Relaxed structures: amorphous La82Hf18 oxide

A learned potential made each cell by melting and quenching, and DFT then relaxed it at 0 K.

A cell of the glass, with its volume free (Hf7La32O62), relaxed in r2SCAN+rVV10:
101
Lattice="11.8569 0 0 0 11.8569 0 0 0 11.8569" pbc="T T T"
O 10.812 8.777 0.128
O 8.589 4.97 0.31
La 1.328 8.584 0.299
Hf 9.625 3.289 0.714
O 5.725 5.673 0.738
Hf 5.478 7.785 0.694
O 5.4 9.915 0.667
La 1.272 3.597 1.206
O 7.407 8.046 1.482
O 9.516 11.404 1.542
La 3.864 11.377 1.749
O 11.114 2.485 1.793
O 1.605 10.411 1.833
La 5.374 3.357 1.947
O 10.191 6.481 2.119
La 9.498 9.068 2.148
O 1.426 7.198 2.22
La 7.738 5.852 2.344
O 8.47 3.248 2.419
La 11.781 0.279 2.534
O 4.636 7.805 2.487
O 1.834 1.625 2.625
O 3.217 3.891 2.7
O 5.568 1.013 2.788
La 8.069 0.665 3.095
O 0.58 4.575 3.335
Hf 11.769 6.57 3.42
O 5.886 5.015 3.537
La 3.446 6.14 3.605
O 8.205 10.24 3.744
La 6.166 9.021 3.827
O 11.121 8.544 3.853
O 10.126 1.174 4.027
O 3.905 10.536 4.049
La 10.247 3.52 4.142
La 1.674 9.346 4.169
Hf 2.084 2.893 4.253
O 7.829 7.294 4.305
O 0.548 11.337 4.744
O 1.447 6.945 4.916
La 5.207 0.585 5.117
O 10.663 5.854 5.108
O 4.847 7.336 5.235
O 7.454 1.288 5.259
O 0.4 2.856 5.4
O 2.795 4.458 5.404
O 3.17 1.73 5.469
La 6.499 5.753 5.65
La 9.559 8.213 5.696
O 8.577 4.055 5.872
O 6.074 10.413 5.884
La 10.487 0.167 6.049
O 5.823 3.663 6.297
La 0.773 5.151 6.314
O 1.992 9.435 6.526
La 4.354 9.01 6.807
La 2.098 11.84 6.806
Hf 7.473 2.602 6.872
O 9.482 10.158 7.022
O 7.784 7.172 7.283
La 3.791 3.438 7.355
O 8.944 1.197 7.544
O 5.943 1.36 7.624
O 10.947 7.495 7.578
La 9.46 5.437 7.703
La 7.265 11.154 7.765
O 0.083 0.116 7.973
O 3.727 10.937 8.221
La 1.331 7.915 8.312
O 11.283 4.178 8.398
O 2.067 5.149 8.408
O 6.073 9.216 8.442
O 2.794 1.689 8.59
O 8.159 3.602 8.611
O 3.558 7.801 8.672
La 10.696 9.895 9.137
O 4.996 4.252 9.216
Hf 7.431 7.92 9.17
La 10.185 2.103 9.283
O 8.659 6.352 9.736
La 4.95 1.525 9.888
Hf 0.778 4.495 9.935
O 8.5 9.451 9.854
O 1.157 9.697 9.915
O 6.424 11.616 10.02
La 1.477 0.419 10.068
La 4.478 9.847 10.145
La 3.77 6.003 10.184
O 10.226 11.763 10.225
O 0.501 2.44 10.412
O 0.579 6.558 10.354
La 6.953 4.555 10.538
O 6.051 7.31 10.467
O 3.47 0.087 11.247
O 2.358 4.43 11.214
O 8.831 2.079 11.28
La 8.297 11.465 11.363
La 10.252 6.581 11.459
O 11.172 4.396 11.605
O 3.603 7.954 11.602
O 5.837 2.76 11.653

A cell of the glass, with its volume free (Hf7La32O62), relaxed in r2SCAN+rVV10:
101
Lattice="11.9191 0 0 0 11.9191 0 0 0 11.9191" pbc="T T T"
O 4.007 4.673 0.123
O 9.775 8.257 0.14
O 1.145 2.8 0.231
La 3.711 7.008 0.239
Hf 10.865 6.552 0.339
O 3.329 11.129 0.463
O 10.185 2.032 0.667
O 9.547 5.137 0.689
O 0.568 11.773 0.709
O 0.689 5.719 0.927
O 5.379 8.773 0.952
La 7.806 1.706 1.095
O 2.09 8.546 1.2
O 6.426 6.161 1.329
La 2.413 1.268 1.528
O 9.143 10.606 1.452
O 6.098 0.04 1.852
La 11.661 3.666 2.125
Hf 9.82 8.891 2.307
La 4.932 4.464 2.436
O 10.572 6.932 2.439
La 10.865 0.086 2.521
O 7.149 3.55 2.49
Hf 5.888 7.71 2.623
La 3.336 9.977 2.59
O 3.974 6.835 2.683
O 11.699 9.479 2.705
O 3.789 2.603 2.786
La 8.408 5.482 2.759
O 7.925 8.034 2.755
La 1.218 7.045 2.915
O 0.577 1.764 3.069
O 8.726 0.953 3.257
La 7.307 10.944 3.579
O 2.83 0.019 3.686
O 9.886 3.956 3.723
O 5.338 9.312 3.805
O 0.756 5.022 3.911
O 6.179 6.443 4.248
O 9.465 9.658 4.199
O 2.294 8.612 4.419
La 4.573 1.438 4.586
La 8.018 2.604 4.775
O 11.247 11.656 4.85
O 5.644 3.581 4.888
O 6.67 0.65 5.142
La 0.101 9.454 5.121
La 1.058 1.077 5.368
La 11.01 5.04 5.485
La 8.468 7.89 5.488
La 4.267 8.1 5.512
O 8.202 5.273 5.734
O 10.907 7.33 5.694
Hf 5.91 5.26 5.95
O 7.476 9.829 6.116
O 3.984 5.829 6.247
O 0.186 3.14 6.45
O 3.175 1.731 6.5
La 9.349 11.41 6.462
O 1.588 10.937 6.633
O 9.088 1.874 6.778
La 2.411 4.124 6.984
O 6.502 7.045 6.975
O 10.881 9.735 7.251
O 4.283 9.258 7.532
O 1.171 6.039 7.554
O 11.464 0.643 7.707
O 6.425 4.373 7.741
Hf 10.727 2.517 7.879
Hf 8.092 5.654 7.881
O 8.932 7.477 7.924
La 3.554 11.602 7.906
O 9.763 4.489 8.017
La 6.643 9.38 8.213
La 11.31 7.373 8.282
Hf 0.38 10.756 8.297
La 3.04 7.264 8.589
O 8.374 11.103 8.581
O 1.169 8.89 8.786
O 3.264 4.556 9.029
La 7.381 1.223 9.102
O 5.477 11.602 9.21
O 0.071 3.17 9.421
O 1.94 11.605 9.479
O 9.646 1.875 9.563
O 7.763 5.59 9.888
La 5.423 4.51 10.08
O 5.144 6.901 10.229
O 11.354 10.78 10.165
O 11.087 5.962 10.382
La 9.392 3.982 10.548
O 2.109 7.002 10.544
O 7.157 9.334 10.548
La 1.48 4.633 10.678
O 7.153 2.967 10.807
La 11.711 1.281 10.871
La 9.175 10.478 10.883
O 7.586 0.209 11.207
La 7.277 7.295 11.402
La 1.44 10.01 11.383
La 5.602 10.917 11.674

A cell of the glass, with its volume free (Hf7La32O62), relaxed in r2SCAN+rVV10:
101
Lattice="11.7215 0 0 0 11.7215 0 0 0 11.7215" pbc="T T T"
Hf 4.976 1.23 0.022
O 7.004 4.921 0.118
O 4.517 8.731 0.084
Hf 11.277 3.082 0.217
O 10.277 4.873 0.397
La 8.839 6.654 0.378
La 1.419 11.586 0.409
O 3.09 2.309 0.623
La 5.269 6.485 0.61
La 2.39 4.654 1.001
O 11.38 1.301 1.137
O 5.238 11.048 1.055
O 7.607 9.574 1.306
O 1.619 9.407 1.376
O 5.709 1.892 1.846
O 2.468 6.768 1.882
O 9.166 0.273 2.102
O 0.383 3.717 2.074
O 10.385 7.459 2.146
O 4.496 4.584 2.231
La 10.216 9.834 2.208
La 3.955 9.532 2.353
La 6.884 3.898 2.486
O 2.66 0.058 2.644
O 8.03 5.974 2.553
La 7.002 11.648 2.73
O 5.211 7.498 2.772
La 10.314 5.081 2.987
La 3.536 2.244 3.063
La 0.839 7.869 3.159
O 9.021 3.132 3.327
La 10.941 1.44 3.475
La 7.315 8.063 3.514
O 11.534 10.861 3.834
O 8.636 9.896 3.934
La 3.769 5.962 4.064
O 5.637 10.197 4.081
O 2.489 8.92 4.401
O 6.992 1.129 4.798
O 1.503 6.254 4.794
La 2.202 11.212 4.806
O 4.109 1.046 4.944
O 3.122 3.82 4.858
O 6.378 4.251 4.937
O 1.04 1.747 5.087
O 10.457 4.666 5.247
O 10.945 8.159 5.294
O 7.383 7.188 5.675
Hf 5.668 11.621 5.676
O 10.016 0.967 5.759
La 8.527 2.83 5.768
La 9.734 10.217 5.853
La 0.963 4.314 6.023
O 4.585 6.486 6.2
Hf 6.473 5.509 6.473
La 9.706 6.596 6.533
La 1.394 8.109 6.542
O 4.003 10.433 6.458
O 7.095 10.41 6.608
La 4.15 2.689 6.726
La 5.428 8.639 6.815
La 0.335 0.908 7.094
O 0.477 10.286 7.091
O 8.2 4.808 7.178
O 5.555 0.885 7.459
O 0.208 6.278 7.489
O 11.148 3.178 7.848
O 2.522 1.14 7.931
O 5.491 4.341 7.885
O 9.239 8.655 7.859
O 2.564 4.117 7.968
O 6.353 6.955 8.278
O 3.126 8.175 8.28
O 8.223 2.225 8.412
La 3.862 5.978 8.587
La 7.348 11.61 8.598
O 10.016 0.122 8.791
La 3.393 10.726 8.765
Hf 10.112 2.081 9.104
Hf 7.772 8.068 9.228
O 5.909 9.69 9.23
La 10.977 9.643 9.503
La 11.256 5.574 9.593
La 7.057 3.905 9.675
O 9.011 6.504 9.659
La 2.495 2.541 9.845
O 1.542 10.114 10.134
O 8.376 9.815 10.244
O 0.184 1.742 10.261
O 5.218 2.667 10.365
O 0.085 7.549 10.379
O 3.483 0.362 10.663
O 9.452 2.665 10.904
O 0.959 4.164 10.915
O 3.454 5.899 10.9
O 6.755 0.224 10.991
O 6.923 7.75 11.09
La 2.182 8.118 11.222
Hf 6.328 9.795 11.423
La 9.175 0.268 11.599
O 10.85 10.496 11.687

A cell of the glass, with its volume free (Hf7La32O62), relaxed in r2SCAN+rVV10:
101
Lattice="11.7289 0 0 0 11.7289 0 0 0 11.7289" pbc="T T T"
La 4.297 1.412 0.046
O 11.481 2.187 0.061
O 5.855 3.242 0.153
La 4.888 9.334 0.263
La 8.847 9.949 0.312
O 8.818 2.883 0.391
O 10.979 5.096 0.54
Hf 1.854 7.994 0.581
O 7.921 0.308 0.766
O 2.093 0.69 0.751
O 11.02 11.085 0.85
O 6.587 6.065 1.178
La 4.253 4.83 1.253
O 3.629 7.386 1.264
O 9.715 7.817 1.448
O 6.899 9.352 1.488
La 1.293 2.942 1.644
O 1.756 9.831 1.579
O 4.719 11.308 1.568
La 9.942 1.229 2.013
O 3.72 2.543 1.988
La 7.445 3.831 2.062
O 0.853 7.341 2.146
La 11.308 9.36 2.676
O 10.851 3.408 2.836
La 10.916 5.778 2.758
La 7.701 7.551 2.768
La 6.785 11.634 2.775
O 9.211 10.655 2.872
La 2.929 11.493 3.004
O 2.59 4.865 3.096
O 7.974 1.913 3.213
O 5.548 4.372 3.48
O 8.554 5.381 3.545
La 3.255 7.062 3.831
O 1.729 1.662 3.936
La 3.821 2.97 4.227
O 4.89 0.824 4.325
O 5.895 7.523 4.305
O 10.007 8.333 4.442
O 3.404 9.551 4.426
O 10.521 1.085 4.485
O 0.656 10.677 4.478
La 9.949 3.396 4.965
O 11.572 5.249 5.09
O 7.241 11.044 5.078
O 1.503 7.691 5.236
La 9.503 10.678 5.232
La 6.428 5.367 5.396
Hf 0.57 0.885 5.453
La 5.478 9.582 5.573
O 3.973 5.812 5.838
Hf 1.87 9.641 5.864
O 7.734 3.232 5.959
La 6.32 1.335 6.163
La 11.027 7.264 6.152
La 1.802 4.765 6.311
O 0.385 2.719 6.384
O 4.621 3.034 6.558
O 2.092 11.663 6.572
O 9.109 5.706 6.686
O 10.946 0.312 7.085
O 0.282 9.325 7.073
O 6.221 8.243 7.238
O 8.841 9.586 7.312
O 3.159 9.105 7.435
O 5.45 11.2 7.424
La 4.437 6.932 8.022
La 8.35 7.38 8.007
La 8.348 3.938 8.103
O 6.517 5.53 8.07
O 1.972 6.249 8.153
O 2.372 3.555 8.297
Hf 4.532 3.261 8.543
La 0.38 1.993 8.671
O 6.446 2.503 8.658
O 10.719 7.659 8.699
La 10.479 10.473 8.657
La 3.418 11.257 8.652
La 1.3 8.318 9.024
La 6.712 9.93 8.988
O 3.772 1.673 9.444
O 9.707 2.406 9.399
O 4.209 5.012 9.612
O 0.909 11.504 9.645
O 0.131 4.189 9.655
Hf 2.017 4.899 9.869
O 8.545 11.122 9.891
O 5.416 7.993 10.013
O 8.878 5.164 10.151
O 8.254 8.063 10.351
O 5.307 11.109 10.404
La 7.672 1.504 10.586
La 6.678 6.069 10.674
O 1.517 6.666 10.807
O 2.627 9.533 10.827
Hf 10.345 3.624 11.038
La 10.399 6.974 10.976
O 0.084 8.967 11.182
O 2.514 3.976 11.6
Hf 1.044 10.936 11.616

A cell of the glass, with its volume free (Hf7La32O62), relaxed in r2SCAN+rVV10:
101
Lattice="11.784 0 0 0 11.784 0 0 0 11.784" pbc="T T T"
O 9.848 7.076 0.148
La -0.001 8.499 0.1
La 6.542 3.687 0.302
O 6.936 6.214 0.358
O 4.156 11.235 0.38
O 10.526 1.138 0.62
O 7.283 1.132 0.668
O 4.266 4.729 0.727
O 5.389 8.667 0.707
O 8.858 4.026 0.781
Hf 5.01 6.618 0.914
La 8.038 8.312 1.081
O 10.001 9.883 1.085
O 0.016 3.772 1.24
La 1.868 5.336 1.236
Hf 3.401 9.38 1.164
O 1.518 10.162 1.254
O 3.126 7.357 1.421
La 3.471 1.941 1.648
La 6.136 11.19 1.85
O 0.336 6.984 1.889
La 10.279 5.519 2.012
La 8.883 2.104 2.129
La 11.658 11.446 2.312
O 6.52 3.307 2.758
O 1.796 0.953 2.899
O 2.654 3.775 2.856
O 5.492 6.589 2.979
O 7.207 9.511 2.966
O 4.13 9.881 3.01
O 8.746 6.989 3.123
O 4.714 0.824 3.298
O 10.751 1.449 3.69
La 7.222 5.238 3.89
O 11.533 9.813 3.933
O 8.077 0.692 4.031
La 0.859 2.959 4.14
O 11.596 5.291 4.096
La 9.236 9.3 4.211
O 8.991 3.562 4.265
La 0.59 7.649 4.315
La 3.779 5.232 4.358
La 5.484 8.562 4.451
La 2.978 11.453 4.503
O 2.869 7.319 4.679
La 6.188 1.906 4.773
Hf 9.517 1.633 5.297
O 5.281 3.914 5.624
O 10.213 7.711 5.639
O 2.244 4.198 5.656
O 1.686 1.342 5.761
La 10.072 5.136 5.796
O 7.53 9.281 5.856
O 3.804 9.619 6.004
O 7.787 5.653 6.156
O 4.994 6.866 6.185
O 4.469 0.464 6.304
O 10.136 0.106 6.478
O 10.678 2.888 6.542
O 7.883 1.823 6.59
Hf 3.158 7.727 6.711
O 1.159 7.968 6.664
La 3.388 2.653 6.906
La 8.559 7.714 7.34
La 7.869 11.201 7.321
La 0.315 1.123 7.616
La 5.929 5.271 7.705
Hf 3.925 10.823 7.74
O 1.771 10.932 8.038
O 10.077 5.89 8.13
O 2.874 6.238 8.128
La 11.731 9.292 8.124
O 1.633 3.035 8.527
O 3.692 8.755 8.516
O 9.296 9.699 8.477
O 5.807 10.559 8.499
La 9.012 2.631 8.643
O 4.695 3.582 8.573
La 0.538 5.24 8.638
O 7.179 6.994 9.065
O 3.763 0.468 9.213
O 7.997 0.696 9.316
O 0.65 7.596 9.579
O 10.834 1.418 9.692
O 7.493 3.934 9.728
Hf 2.742 7.336 9.86
La 5.877 8.665 10.019
O 10.827 4.088 10.182
La 3.282 3.544 10.262
O 11.68 10.349 10.303
La 5.878 0.489 10.377
La 8.92 5.657 10.372
O 4.522 6.797 10.617
La 2.035 11.386 10.61
O 1.915 5.524 10.67
La 9.498 11.268 10.817
O 2.684 9.054 10.981
O 7.303 10.172 11.285
O 1.655 1.942 11.44
O 4.798 2.236 11.448
Hf 11.513 2.574 11.383

A cell of the glass, with its volume free (Hf7La32O62), relaxed in r2SCAN+rVV10:
101
Lattice="11.8047 0 0 0 11.8047 0 0 0 11.8047" pbc="T T T"
La 5.113 3.167 0.042
O 9.987 5.105 0.344
La 4.7 10.148 0.271
O 1.364 10.698 0.316
O 9.14 10.701 0.326
O 4.009 0.683 0.437
O 6.605 5.026 0.366
O 9.792 2.023 0.867
La 11.125 11.777 1.025
O 5.522 7.79 1.089
O 1.204 1.703 1.223
Hf 11.024 6.585 1.239
O 6.911 2.188 1.251
La 7.976 8.939 1.399
La 1.84 3.788 1.886
La 8.511 3.883 1.893
O 4.088 4.568 1.863
La 2.876 7.396 1.896
Hf 5.93 6.011 2.084
O 6.289 10.502 2.106
O 7.891 6.596 2.232
O 0.849 6.026 2.255
O 10.193 8.119 2.254
La 2.621 0.016 2.429
O 3.368 9.58 2.379
La 7.245 0.658 3.064
O 6.594 4.583 3.378
O 10.313 5.525 3.38
O 4.557 6.76 3.469
O 0.592 11.597 3.475
O 9.479 11.187 3.599
O 8.75 2.472 3.762
La 11.551 9.451 3.878
Hf 8.853 6.972 4.016
La 5.154 9.338 4.071
O 5.76 2.112 4.299
O 1.739 4.423 4.273
O 7.421 8.448 4.273
Hf 0.309 5.796 4.364
La 4.296 4.163 4.46
O 3.696 11.487 4.542
O 1.223 7.556 4.575
La 10.604 1.272 4.761
O 10.109 8.125 5.045
O 6.474 11.272 5.016
La 7.54 3.739 5.316
O 8.248 5.934 5.555
La 8.556 10.228 5.595
Hf 5.03 0.832 5.699
O 3.545 2.241 5.943
O 11.451 10.281 6.1
O 5.553 4.945 6.182
La 1.916 11.236 6.222
O 0.394 1.384 6.339
O 11.659 5.632 6.322
O 4.776 8.381 6.287
O 9.287 0.507 6.49
O 9.609 3.367 6.584
La 2.555 6.981 6.751
La 6.752 7.159 6.963
O 6.106 1.856 7.198
O 4.46 11.265 7.238
O 2.301 9.28 7.347
La 10.899 8.055 7.372
O 8.543 8.823 7.444
La 1.904 2.656 7.53
O 2.896 4.843 7.712
Hf 10.584 4.62 7.77
La 8.267 1.998 8.061
Hf 4.244 9.343 8.095
La 5.025 4.025 8.318
La 11.045 11.749 8.297
O 1.584 0.279 8.459
O 9.699 6.244 8.455
O 0.945 7.17 8.585
O 3.728 7.445 8.76
O 0.327 3.92 8.853
O 6.596 5.751 8.854
O 6.066 8.823 8.857
La 5.158 0.525 9.228
O 10.973 9.629 9.156
O 8.77 0.179 9.267
O 3.575 2.228 9.437
O 9.452 3.642 9.378
La 8.267 9.621 9.643
La 2.038 5.615 9.934
O 3.65 10.389 9.871
O 6.554 2.327 10.025
La 1.327 8.992 10.227
La 8.408 5.648 10.341
O 4.266 4.928 10.409
La 5.283 7.046 10.522
O 11.498 0.889 10.569
La 2.081 0.718 10.732
O 6.457 11 10.792
La 11.133 3.146 11.013
O 7.942 7.836 11.085
La 8.019 0.869 11.425
O 3.084 7.724 11.459
O 0.198 7.455 11.641
O 1.181 4.359 11.683
